Relaxed structures from a DFT study of O on Te's site in free-standing monolayer 2H-WTe2

They can include metastable forms and reference structures, such as a clean host or a free molecule. Learned potentials proposed many of the starting structures, and made any amorphous part.

A slab (OTe71W36, charge +2), relaxed in r2SCAN+rVV10:
108
Lattice="21.2283 0 0 -10.6142 18.3843 0 0 0 20" pbc="T T F"
Te -0.001 2.045 7.977
Te 3.528 2.066 8.334
Te 17.699 2.064 8.33
Te -1.78 5.087 8.327
Te 1.78 5.083 8.327
Te -8.872 17.365 8.337
Te -5.305 17.366 8.348
Te 8.874 17.368 8.333
Te 7.072 2.044 8.387
Te 14.157 2.048 8.385
Te 10.613 2.053 8.411
Te 5.317 5.117 8.371
Te 8.85 5.11 8.414
Te 12.379 5.108 8.412
Te 15.907 5.118 8.371
Te -3.543 8.165 8.385
Te -0.002 8.175 8.359
Te 3.544 8.166 8.387
Te 7.078 8.17 8.412
Te 10.612 8.176 8.425
Te 14.152 8.174 8.413
Te -5.313 11.236 8.413
Te -1.768 11.234 8.399
Te 1.77 11.232 8.397
Te 5.31 11.236 8.416
Te 8.851 11.235 8.414
Te 12.379 11.233 8.416
Te -7.078 14.303 8.391
Te -3.542 14.296 8.4
Te 0 14.302 8.405
Te 3.544 14.299 8.398
Te 7.081 14.3 8.391
Te 10.612 14.294 8.369
Te -1.766 17.367 8.401
Te 1.769 17.364 8.4
Te 5.303 17.368 8.354
W 0 0.237 10.033
W -1.581 2.956 10.023
W 1.574 2.952 10.027
W 3.519 0.009 10.121
W 17.715 0.009 10.121
W 0.003 6.101 10.12
W 10.619 0.008 10.205
W 14.17 0.005 10.184
W 5.288 3.083 10.166
W 8.823 3.063 10.207
W 12.402 3.059 10.207
W 15.946 3.083 10.164
W 3.526 6.097 10.164
W 7.067 6.119 10.207
W 10.617 6.131 10.221
W 14.155 6.124 10.206
W 17.696 6.097 10.163
W -5.295 9.186 10.208
W -1.77 9.174 10.184
W 1.765 9.17 10.184
W 5.302 9.183 10.208
W 8.835 9.197 10.222
W 12.39 9.191 10.222
W -3.534 12.251 10.205
W 0.005 12.254 10.201
W 3.529 12.259 10.205
W 7.09 12.266 10.209
W 10.615 12.283 10.209
W 14.14 12.272 10.209
W -1.781 15.323 10.201
W 1.781 15.318 10.201
W 5.32 15.349 10.185
W 8.868 15.342 10.167
W 12.359 15.333 10.168
W -5.316 15.354 10.185
W -3.564 18.381 10.184
O -0.005 2.054 11.005
Te 3.4 2.062 11.893
Te 17.829 2.062 11.893
Te -1.71 4.976 11.896
Te 1.708 4.973 11.9
Te -8.931 17.48 11.896
Te 8.932 17.484 11.9
Te 7.027 2.041 11.989
Te 10.613 2.049 12.004
Te 14.203 2.045 11.989
Te 5.274 5.093 11.991
Te 8.835 5.102 12.014
Te 12.395 5.099 12.015
Te 15.95 5.094 11.989
Te -3.517 8.126 11.988
Te -0.002 8.11 11.966
Te 3.517 8.128 11.987
Te 7.063 8.161 12.017
Te 10.612 8.175 12.023
Te 14.168 8.164 12.015
Te -5.309 11.238 12.005
Te -1.763 11.214 11.997
Te 1.766 11.211 11.999
Te 5.306 11.238 12.003
Te 12.38 11.249 12.015
Te 8.85 11.251 12.017
Te -7.096 14.344 11.988
Te -3.557 14.309 11.996
Te 0 14.302 11.999
Te 3.559 14.312 11.999
Te 7.099 14.342 11.986
Te 10.612 14.343 11.997
Te -5.36 17.399 11.977
Te -1.785 17.374 11.994
Te 1.787 17.37 11.996
Te 5.359 17.401 11.971

A slab (OTe71W36, charge +1, net moment 1 μB), relaxed in r2SCAN+rVV10:
108
Lattice="21.2283 0 0 -10.6142 18.3843 0 0 0 20" pbc="T T F"
Te 0 2.045 7.986
Te 3.524 2.066 8.337
Te 17.704 2.066 8.337
Te -1.779 5.083 8.334
Te 1.779 5.083 8.334
Te -8.874 17.368 8.337
Te -5.307 17.367 8.35
Te 5.306 17.367 8.349
Te 8.873 17.368 8.337
Te 7.069 2.048 8.387
Te 14.158 2.048 8.386
Te 10.614 2.052 8.402
Te 5.316 5.116 8.369
Te 8.847 5.109 8.408
Te 12.38 5.109 8.409
Te 15.912 5.116 8.369
Te -3.541 8.164 8.388
Te 0 8.172 8.355
Te 3.54 8.164 8.387
Te 7.076 8.172 8.408
Te 10.614 8.174 8.413
Te 14.151 8.172 8.407
Te -5.312 11.235 8.404
Te -1.77 11.232 8.394
Te 1.769 11.232 8.394
Te 5.311 11.235 8.404
Te 8.847 11.234 8.409
Te 12.38 11.235 8.409
Te -7.082 14.304 8.388
Te -3.544 14.299 8.395
Te 0 14.301 8.394
Te 3.543 14.299 8.395
Te 7.081 14.304 8.388
Te 10.614 14.294 8.367
Te -1.77 17.367 8.396
Te 1.769 17.367 8.396
W -0.001 0.231 10.037
W -1.577 2.955 10.034
W 1.577 2.954 10.034
W 3.517 0.011 10.122
W 17.71 0.011 10.122
W -0.001 6.103 10.123
W 7.051 0 10.18
W 10.613 0.01 10.196
W 14.177 0 10.179
W 5.28 3.084 10.165
W 8.832 3.06 10.201
W 12.396 3.06 10.2
W 15.947 3.084 10.164
W 3.533 6.095 10.164
W 7.065 6.122 10.2
W 10.613 6.133 10.212
W 14.163 6.122 10.2
W 17.696 6.094 10.164
W -5.301 9.188 10.201
W -1.761 9.172 10.18
W 1.761 9.171 10.18
W 5.298 9.188 10.201
W 8.842 9.193 10.212
W 12.386 9.192 10.212
W -7.083 12.268 10.201
W -3.538 12.254 10.196
W -0.001 12.257 10.193
W 3.537 12.254 10.197
W 7.082 12.268 10.201
W 10.613 12.279 10.201
W -5.32 15.35 10.18
W -1.774 15.321 10.193
W 1.774 15.321 10.193
W 8.871 15.339 10.165
W 12.357 15.339 10.165
W 5.319 15.35 10.179
O 0 2.05 11.01
Te 3.4 2.06 11.896
Te 17.827 2.061 11.896
Te -1.712 4.978 11.9
Te 1.711 4.978 11.9
Te -8.93 17.479 11.898
Te 8.928 17.479 11.898
Te 7.029 2.044 11.98
Te 10.614 2.047 11.999
Te 14.198 2.044 11.98
Te 5.279 5.094 11.989
Te 8.835 5.101 12.003
Te 12.393 5.102 12.002
Te 15.949 5.094 11.988
Te -3.517 8.131 11.979
Te 0 8.114 11.966
Te 3.516 8.131 11.98
Te 7.063 8.165 12.004
Te 10.614 8.174 12.014
Te 14.164 8.165 12.005
Te -5.307 11.238 11.997
Te -1.766 11.216 11.987
Te 1.765 11.217 11.986
Te 5.307 11.238 11.998
Te 8.847 11.249 12.004
Te 12.381 11.249 12.003
Te -7.098 14.341 11.979
Te -3.556 14.311 11.985
Te 0 14.301 11.992
Te 3.555 14.311 11.985
Te 7.097 14.341 11.979
Te 10.614 14.337 11.99
Te -5.358 17.396 11.97
Te -1.786 17.372 11.985
Te 1.785 17.372 11.984
Te 5.357 17.396 11.97

A slab (OTe71W36), relaxed in r2SCAN+rVV10:
108
Lattice="21.2283 0 0 -10.6142 18.3843 0 0 0 20" pbc="T T F"
Te -0.007 2.038 7.987
Te 3.515 2.061 8.335
Te 17.699 2.06 8.337
Te -1.787 5.078 8.336
Te 1.773 5.078 8.335
Te -0.007 8.167 8.348
Te -8.879 17.362 8.337
Te -5.315 17.359 8.348
Te 8.865 17.362 8.337
Te 7.064 2.044 8.388
Te 10.608 2.044 8.397
Te 14.152 2.043 8.39
Te 5.31 5.108 8.363
Te 8.84 5.104 8.408
Te 12.375 5.104 8.409
Te 15.906 5.108 8.367
Te -3.546 8.159 8.389
Te 3.532 8.16 8.387
Te 7.071 8.168 8.408
Te 10.608 8.167 8.406
Te 14.143 8.168 8.408
Te -5.319 11.229 8.397
Te -1.778 11.229 8.395
Te 1.764 11.229 8.396
Te 5.305 11.23 8.397
Te 8.839 11.23 8.409
Te 12.376 11.229 8.409
Te -7.091 14.298 8.389
Te -3.549 14.295 8.396
Te -0.007 14.296 8.388
Te 3.535 14.295 8.397
Te 7.076 14.298 8.39
Te 10.607 14.285 8.367
Te -1.777 17.363 8.396
Te 1.764 17.363 8.397
Te 5.301 17.36 8.351
W -0.007 0.218 10.034
W -1.583 2.949 10.034
W 1.569 2.949 10.033
W 3.513 0.007 10.12
W 17.703 0.007 10.122
W -0.007 6.103 10.119
W 10.607 0.006 10.194
W 5.269 3.079 10.161
W 8.833 3.055 10.197
W 12.383 3.055 10.198
W 15.946 3.078 10.163
W 3.533 6.089 10.16
W 7.053 6.115 10.195
W 10.607 6.13 10.208
W 14.161 6.116 10.197
W 17.684 6.088 10.162
W -1.76 9.165 10.177
W 1.746 9.164 10.176
W 5.292 9.187 10.196
W 8.843 9.186 10.208
W 12.372 9.186 10.208
W 15.922 9.186 10.198
W -3.553 12.248 10.193
W 3.539 12.248 10.194
W -0.007 12.255 10.19
W 7.067 12.261 10.198
W 10.607 12.271 10.198
W 14.147 12.261 10.198
W -5.327 15.342 10.177
W -1.773 15.315 10.19
W 1.76 15.315 10.191
W 5.313 15.342 10.179
W 8.869 15.335 10.164
W 12.345 15.334 10.163
W -3.574 18.379 10.177
W 3.559 18.379 10.179
O -0.007 2.04 11.006
Te 3.393 2.055 11.893
Te 17.822 2.054 11.896
Te -1.719 4.976 11.895
Te 1.707 4.977 11.893
Te -8.934 17.472 11.894
Te 8.921 17.472 11.896
Te 7.024 2.04 11.971
Te 10.607 2.039 11.998
Te 14.19 2.04 11.974
Te 5.273 5.087 11.986
Te 8.828 5.098 11.996
Te 12.386 5.098 11.996
Te 15.942 5.087 11.987
Te -3.523 8.128 11.972
Te -0.007 8.108 11.966
Te 3.509 8.127 11.971
Te 7.059 8.161 11.995
Te 10.607 8.167 12.013
Te 14.156 8.161 11.997
Te -5.314 11.231 11.998
Te -1.774 11.213 11.979
Te 1.76 11.212 11.978
Te 5.3 11.231 11.998
Te 8.838 11.243 11.997
Te 12.376 11.243 11.997
Te -7.106 14.334 11.973
Te -3.56 14.306 11.979
Te -0.007 14.295 11.993
Te 3.546 14.306 11.98
Te 7.092 14.334 11.974
Te 10.607 14.327 11.988
Te -5.365 17.389 11.967
Te -1.793 17.367 11.979
Te 1.778 17.367 11.98
Te 5.351 17.389 11.968

A slab (OTe71W36, charge -2), relaxed in r2SCAN+rVV10:
108
Lattice="21.2283 0 0 -10.6142 18.3843 0 0 0 20" pbc="T T F"
Te 0.004 2.047 7.855
Te 0.002 8.162 8.435
Te -5.315 17.37 8.435
Te 5.322 17.371 8.437
Te 7.077 2.048 8.492
Te 10.617 2.049 8.503
Te 14.156 2.049 8.492
Te 3.516 2.099 8.458
Te 17.717 2.102 8.462
Te -1.805 5.059 8.463
Te 1.807 5.061 8.459
Te 5.333 5.122 8.457
Te 8.85 5.109 8.538
Te 12.382 5.109 8.539
Te 15.898 5.123 8.458
Te -3.54 8.171 8.492
Te 3.543 8.17 8.492
Te 7.08 8.175 8.538
Te 10.616 8.172 8.52
Te 14.152 8.175 8.539
Te -5.309 11.234 8.503
Te -1.769 11.231 8.511
Te 1.774 11.232 8.51
Te 5.314 11.234 8.503
Te 8.846 11.233 8.54
Te 12.387 11.233 8.54
Te -7.078 14.298 8.492
Te -3.542 14.302 8.511
Te 0.003 14.301 8.485
Te 3.547 14.302 8.511
Te 7.083 14.299 8.492
Te 10.616 14.27 8.459
Te -8.907 17.356 8.465
Te -1.77 17.369 8.51
Te 1.776 17.369 8.511
Te 8.911 17.356 8.464
W 0.002 0.452 10.084
W -1.381 2.843 10.084
W 1.392 2.847 10.085
W 3.53 0.008 10.205
W 17.705 0.009 10.206
W 0.003 6.119 10.205
W 10.616 0.019 10.302
W 8.849 3.04 10.311
W 12.384 3.039 10.312
W 5.331 3.128 10.271
W 15.898 3.13 10.273
W 3.605 6.118 10.271
W 7.05 6.113 10.316
W 10.615 6.148 10.33
W 14.182 6.114 10.317
W 17.624 6.122 10.273
W -5.284 9.209 10.313
W -1.74 9.157 10.28
W 1.744 9.158 10.279
W 5.288 9.208 10.312
W 8.863 9.183 10.331
W 12.369 9.184 10.331
W -3.551 12.249 10.302
W 3.556 12.249 10.303
W -7.05 12.269 10.313
W 0.003 12.274 10.295
W 7.055 12.269 10.313
W 10.616 12.288 10.318
W -1.753 15.315 10.295
W 1.758 15.314 10.295
W 8.89 15.266 10.274
W 12.344 15.265 10.273
W -5.325 15.364 10.28
W 5.33 15.364 10.281
W -3.581 18.38 10.279
W 3.587 18.381 10.28
O 0.006 2.05 11.445
Te 3.368 2.087 11.934
Te 17.866 2.089 11.933
Te -1.719 4.939 11.931
Te 1.722 4.94 11.933
Te -8.967 17.491 11.93
Te 8.973 17.491 11.932
Te 7.033 2.035 12.084
Te 10.616 2.037 12.118
Te 14.198 2.036 12.087
Te 5.289 5.097 12.121
Te 8.835 5.095 12.104
Te 12.395 5.095 12.105
Te 15.942 5.098 12.124
Te -3.507 8.14 12.087
Te 0.002 8.088 12.071
Te 3.51 8.138 12.085
Te 7.061 8.168 12.105
Te 10.616 8.171 12.145
Te 14.171 8.17 12.105
Te -5.298 11.24 12.119
Te -1.761 11.213 12.076
Te 1.766 11.213 12.076
Te 5.303 11.239 12.119
Te 8.841 11.251 12.105
Te 12.392 11.251 12.105
Te -7.087 14.342 12.088
Te -3.554 14.318 12.075
Te 0.002 14.301 12.106
Te 3.559 14.318 12.076
Te 7.092 14.342 12.089
Te 10.617 14.32 12.124
Te -5.379 17.407 12.071
Te -1.79 17.372 12.076
Te 1.795 17.372 12.076
Te 5.385 17.408 12.071

A slab (OTe71W36, charge -2), relaxed in r2SCAN+rVV10:
108
Lattice="21.2283 0 0 -10.6142 18.3843 0 0 0 20" pbc="T T F"
Te 0 2.042 7.973
Te 3.528 2.066 8.341
Te 17.699 2.067 8.342
Te -1.787 5.085 8.341
Te 1.785 5.085 8.34
Te -8.872 17.357 8.342
Te 8.873 17.358 8.342
Te 7.074 2.046 8.382
Te 10.614 2.048 8.416
Te 14.153 2.045 8.381
Te 5.316 5.112 8.385
Te 8.849 5.107 8.426
Te 12.379 5.107 8.426
Te 15.911 5.112 8.384
Te -3.54 8.168 8.382
Te -0.001 8.173 8.363
Te 3.54 8.168 8.381
Te 7.078 8.174 8.427
Te 10.614 8.171 8.413
Te 14.15 8.174 8.427
Te -5.313 11.232 8.418
Te -1.77 11.232 8.408
Te 1.769 11.232 8.409
Te 5.312 11.232 8.417
Te 8.843 11.231 8.427
Te 12.384 11.231 8.428
Te -7.081 14.298 8.383
Te -3.541 14.3 8.41
Te -0.001 14.299 8.39
Te 3.54 14.299 8.409
Te 7.08 14.298 8.384
Te 10.614 14.287 8.386
Te -5.306 17.361 8.363
Te -1.771 17.364 8.408
Te 1.771 17.364 8.409
Te 5.305 17.361 8.363
W 0.001 0.232 10.024
W -1.567 2.948 10.023
W 1.568 2.947 10.024
W 3.514 0.012 10.117
W 17.714 0.012 10.117
W 0 6.1 10.116
W 7.05 0.015 10.18
W 10.614 0.004 10.199
W 14.177 0.016 10.18
W 8.822 3.05 10.204
W 12.406 3.049 10.204
W 5.296 3.065 10.164
W 15.93 3.067 10.164
W 3.533 6.118 10.164
W 7.064 6.121 10.204
W 10.614 6.145 10.218
W 14.165 6.12 10.204
W 17.692 6.117 10.164
W -5.284 9.178 10.205
W -1.771 9.163 10.18
W 1.77 9.163 10.18
W 5.282 9.18 10.204
W 8.86 9.184 10.219
W 12.369 9.183 10.219
W -7.076 12.283 10.206
W -3.541 12.253 10.2
W -0.001 12.27 10.195
W 3.541 12.254 10.2
W 7.075 12.282 10.205
W 10.613 12.27 10.206
W -5.335 15.335 10.181
W -1.757 15.314 10.195
W 1.756 15.313 10.195
W 5.333 15.334 10.181
W 8.853 15.328 10.166
W 12.375 15.327 10.166
O 0.001 2.044 10.999
Te 3.399 2.061 11.881
Te 17.829 2.062 11.879
Te -1.717 4.976 11.88
Te 1.715 4.976 11.88
Te -8.931 17.473 11.882
Te 8.932 17.474 11.882
Te 7.03 2.041 11.986
Te 10.614 2.042 11.991
Te 14.197 2.04 11.987
Te 5.275 5.088 11.974
Te 8.835 5.098 11.995
Te 12.393 5.098 11.995
Te 15.952 5.088 11.976
Te -3.513 8.132 11.987
Te 0 8.108 11.953
Te 3.513 8.132 11.987
Te 7.063 8.166 11.995
Te 10.614 8.17 12.027
Te 14.164 8.165 11.996
Te -5.307 11.234 11.992
Te -1.765 11.214 11.976
Te 1.764 11.214 11.976
Te 5.306 11.234 11.993
Te 8.842 11.247 11.997
Te 12.385 11.247 11.997
Te -7.097 14.339 11.989
Te -3.554 14.313 11.975
Te -0.001 14.299 12.002
Te 3.553 14.312 11.976
Te 7.097 14.339 11.988
Te 10.614 14.334 11.978
Te -5.361 17.394 11.955
Te -1.789 17.37 11.976
Te 1.788 17.369 11.975
Te 5.361 17.394 11.954

A slab (OTe71W36, charge -2, net moment 2 μB), relaxed in r2SCAN+rVV10:
108
Lattice="21.2283 0 0 -10.6142 18.3843 0 0 0 20" pbc="T T F"
Te -0.002 2.041 7.973
Te 3.527 2.067 8.34
Te 17.697 2.067 8.343
Te -1.789 5.085 8.342
Te 1.785 5.085 8.341
Te -8.874 17.357 8.342
Te 8.87 17.357 8.343
Te 7.074 2.046 8.38
Te 10.613 2.049 8.416
Te 14.152 2.046 8.383
Te 5.315 5.112 8.384
Te 8.848 5.108 8.426
Te 12.379 5.107 8.428
Te 15.911 5.112 8.386
Te -3.541 8.167 8.382
Te -0.001 8.172 8.362
Te 3.539 8.168 8.381
Te 7.078 8.174 8.426
Te 10.613 8.171 8.414
Te 14.149 8.174 8.428
Te -5.313 11.232 8.417
Te -1.77 11.232 8.407
Te 1.769 11.232 8.407
Te 5.311 11.232 8.417
Te 8.843 11.232 8.428
Te 12.384 11.231 8.428
Te -7.081 14.298 8.382
Te -3.542 14.3 8.407
Te -0.001 14.299 8.389
Te 3.54 14.3 8.409
Te 7.078 14.298 8.383
Te 10.613 14.288 8.386
Te -5.307 17.362 8.362
Te -1.772 17.365 8.407
Te 1.77 17.365 8.409
Te 5.304 17.362 8.365
W -0.002 0.232 10.024
W -1.569 2.946 10.024
W 1.566 2.947 10.023
W 3.513 0.013 10.116
W 17.712 0.013 10.119
W -0.001 6.1 10.116
W 7.051 0.015 10.178
W 10.613 0.004 10.199
W 14.175 0.015 10.181
W 8.821 3.05 10.204
W 12.404 3.05 10.205
W 5.296 3.067 10.163
W 15.929 3.067 10.167
W 3.534 6.118 10.163
W 7.062 6.121 10.204
W 10.613 6.145 10.219
W 14.164 6.121 10.206
W 17.691 6.118 10.166
W -5.284 9.18 10.205
W -1.771 9.163 10.179
W 1.769 9.163 10.179
W 5.282 9.179 10.204
W 8.858 9.184 10.219
W 12.368 9.184 10.22
W -7.075 12.283 10.205
W -3.542 12.254 10.198
W -0.001 12.269 10.194
W 3.54 12.254 10.199
W 7.074 12.283 10.206
W 10.613 12.271 10.206
W -5.334 15.334 10.179
W -1.758 15.314 10.193
W 1.756 15.313 10.195
W 5.332 15.334 10.181
W 8.851 15.326 10.167
W 12.375 15.326 10.165
O -0.001 2.042 11
Te 3.398 2.062 11.88
Te 17.828 2.062 11.882
Te -1.717 4.976 11.881
Te 1.715 4.976 11.88
Te -8.932 17.473 11.881
Te 8.93 17.473 11.882
Te 7.029 2.04 11.986
Te 10.612 2.042 11.992
Te 14.195 2.04 11.989
Te 5.274 5.088 11.975
Te 8.833 5.098 11.995
Te 12.392 5.098 11.997
Te 15.952 5.089 11.978
Te -3.514 8.133 11.988
Te -0.001 8.108 11.953
Te 3.512 8.132 11.986
Te 7.062 8.166 11.996
Te 10.613 8.171 12.027
Te 14.164 8.167 11.997
Te -5.307 11.235 11.992
Te -1.765 11.214 11.975
Te 1.763 11.214 11.975
Te 5.305 11.234 11.992
Te 8.842 11.247 11.997
Te 12.385 11.248 11.997
Te -7.097 14.339 11.988
Te -3.554 14.313 11.974
Te -0.002 14.299 12
Te 3.552 14.312 11.976
Te 7.095 14.339 11.989
Te 10.614 14.335 11.978
Te -5.362 17.394 11.953
Te -1.79 17.369 11.975
Te 1.787 17.369 11.976
Te 5.359 17.394 11.956

A slab (OTe71W36, charge -1, net moment 1 μB), relaxed in HSE06:
108
Lattice="21.1208 0 0 -10.5604 18.2912 0 0 0 20" pbc="T T F"
Te -0.001 2.111 7.975
Te 3.486 2.056 8.34
Te 17.633 2.056 8.34
Te -1.779 5.101 8.331
Te 1.777 5.101 8.331
Te 7.023 2.03 8.404
Te 10.56 2.031 8.402
Te 14.096 2.03 8.405
Te 5.284 5.085 8.371
Te 8.8 5.074 8.421
Te 12.319 5.074 8.421
Te 15.835 5.085 8.371
Te -3.523 8.135 8.394
Te 3.521 8.135 8.394
Te 7.039 8.122 8.421
Te 10.56 8.118 8.411
Te 14.081 8.121 8.421
Te -0.001 8.152 8.351
Te -5.281 11.168 8.401
Te -1.762 11.185 8.402
Te 1.76 11.185 8.402
Te 5.279 11.169 8.401
Te 8.792 11.159 8.434
Te 12.327 11.159 8.433
Te -7.037 14.202 8.372
Te -3.531 14.228 8.419
Te -0.001 14.229 8.389
Te 3.529 14.228 8.419
Te 7.035 14.203 8.372
Te 10.56 14.167 8.361
Te -8.865 17.237 8.405
Te 8.863 17.237 8.405
Te -5.297 17.27 8.351
Te -1.765 17.277 8.403
Te 1.763 17.277 8.403
Te 5.296 17.271 8.351
W -0.001 0.369 10.026
W -1.572 3.005 10.033
W 1.57 3.005 10.033
W 3.51 0.017 10.123
W 17.609 0.017 10.123
W -0.001 6.104 10.119
W 10.56 0.009 10.198
W 8.796 3.033 10.202
W 12.322 3.033 10.202
W 5.231 3.069 10.164
W 15.888 3.069 10.165
W 3.524 6.08 10.165
W 7.018 6.078 10.202
W 10.56 6.098 10.215
W 14.101 6.078 10.202
W 17.595 6.08 10.165
W -5.27 9.144 10.204
W -1.745 9.135 10.18
W 1.743 9.135 10.18
W 5.268 9.144 10.204
W 8.806 9.117 10.217
W 12.313 9.117 10.217
W -7.012 12.201 10.206
W -3.53 12.178 10.199
W -0.001 12.207 10.195
W 3.528 12.178 10.199
W 7.01 12.201 10.206
W 10.56 12.195 10.209
W 8.819 15.128 10.176
W 12.3 15.128 10.176
W -1.748 15.243 10.195
W 1.746 15.244 10.195
W -5.321 15.266 10.182
W 5.319 15.266 10.182
W -3.558 18.273 10.18
W 3.556 18.273 10.181
O -0.001 2.161 11.036
Te -8.915 17.343 11.828
Te 8.914 17.343 11.829
Te 3.36 2.053 11.889
Te 17.759 2.053 11.89
Te -1.709 4.997 11.898
Te 1.708 4.996 11.898
Te 6.982 2.026 11.964
Te 10.559 2.026 12.003
Te 14.137 2.026 11.964
Te 5.245 5.062 11.988
Te 8.787 5.065 11.996
Te 12.332 5.065 11.996
Te 15.874 5.062 11.989
Te -3.497 8.1 11.975
Te -0.001 8.089 11.967
Te 3.495 8.1 11.975
Te 7.024 8.112 11.998
Te 10.559 8.116 12.025
Te 14.095 8.112 11.998
Te -5.274 11.17 12.008
Te -1.756 11.167 11.982
Te 1.755 11.167 11.982
Te 5.272 11.17 12.008
Te 8.789 11.171 11.991
Te 12.331 11.171 11.991
Te -7.047 14.237 12.005
Te -3.541 14.24 11.967
Te -0.001 14.229 12.001
Te 3.539 14.24 11.967
Te 7.045 14.237 12.005
Te 10.56 14.207 12.017
Te -5.348 17.303 11.971
Te -1.781 17.282 11.98
Te 1.779 17.282 11.98
Te 5.346 17.303 11.971

A slab (OTe71W36), relaxed in HSE06:
108
Lattice="21.1208 0 0 -10.5604 18.2912 0 0 0 20" pbc="T T F"
Te 0 2.039 7.994
Te 3.503 2.058 8.331
Te 17.618 2.058 8.332
Te -1.769 5.062 8.337
Te 1.769 5.062 8.337
Te 0 8.133 8.344
Te 10.56 14.217 8.349
Te -8.828 17.282 8.329
Te -5.281 17.279 8.334
Te 5.281 17.279 8.335
Te 8.827 17.282 8.33
Te 7.033 2.042 8.383
Te 10.56 2.042 8.384
Te 14.088 2.042 8.383
Te 5.289 5.092 8.358
Te 8.802 5.087 8.404
Te 12.319 5.087 8.404
Te 15.832 5.091 8.357
Te -3.52 8.125 8.388
Te 3.521 8.125 8.389
Te 7.042 8.133 8.405
Te 10.56 8.132 8.397
Te 14.079 8.133 8.404
Te -5.284 11.177 8.385
Te -1.761 11.177 8.39
Te 1.762 11.177 8.391
Te 5.284 11.177 8.386
Te 8.8 11.177 8.403
Te 12.32 11.177 8.402
Te -7.048 14.231 8.378
Te -3.524 14.228 8.387
Te 0 14.228 8.374
Te 3.524 14.227 8.389
Te 7.048 14.23 8.38
Te -1.761 17.282 8.385
Te 1.761 17.281 8.386
W 0 0.221 10.028
W -1.571 2.943 10.032
W 1.572 2.943 10.031
W 3.506 0.012 10.109
W 17.615 0.012 10.11
W 0 6.085 10.12
W 8.837 15.259 10.148
W 12.284 15.259 10.147
W 10.56 0.016 10.179
W 14.112 -0.002 10.164
W 8.798 3.045 10.186
W 12.322 3.045 10.186
W 5.248 3.075 10.153
W 15.872 3.075 10.153
W 3.525 6.063 10.158
W 7.022 6.09 10.19
W 10.56 6.11 10.2
W 14.099 6.09 10.189
W 17.596 6.063 10.157
W -1.741 9.125 10.171
W 1.741 9.125 10.172
W 8.808 9.143 10.2
W 12.313 9.143 10.199
W -5.273 9.151 10.189
W 5.273 9.151 10.191
W -7.034 12.203 10.185
W -3.531 12.19 10.182
W 0 12.204 10.18
W 3.531 12.19 10.183
W 7.034 12.203 10.186
W 10.56 12.219 10.184
W -1.754 15.243 10.175
W 1.754 15.243 10.176
W -5.295 15.275 10.162
W 5.295 15.275 10.163
W -3.551 18.289 10.163
O 0 2.035 10.997
Te 3.388 2.048 11.885
Te 17.733 2.048 11.885
Te -1.707 4.962 11.889
Te 1.707 4.962 11.889
Te -8.879 17.382 11.879
Te 8.879 17.382 11.88
Te 6.996 2.034 11.955
Te 10.56 2.034 11.987
Te 14.125 2.035 11.956
Te 5.255 5.068 11.982
Te 8.791 5.077 11.984
Te 12.33 5.078 11.983
Te 15.866 5.068 11.981
Te -3.5 8.095 11.961
Te 0 8.078 11.964
Te 3.499 8.095 11.962
Te 7.031 8.127 11.985
Te 10.561 8.133 12.006
Te 14.09 8.127 11.984
Te -5.28 11.183 11.988
Te -1.759 11.166 11.966
Te 1.758 11.166 11.967
Te 5.28 11.183 11.99
Te 8.801 11.194 11.981
Te 12.321 11.194 11.98
Te -3.536 14.242 11.959
Te 0 14.232 11.98
Te 3.535 14.242 11.961
Te -7.064 14.268 11.953
Te 7.065 14.269 11.955
Te 10.561 14.26 11.975
Te -5.329 17.306 11.954
Te -1.776 17.285 11.96
Te 1.776 17.285 11.961
Te 5.329 17.306 11.956
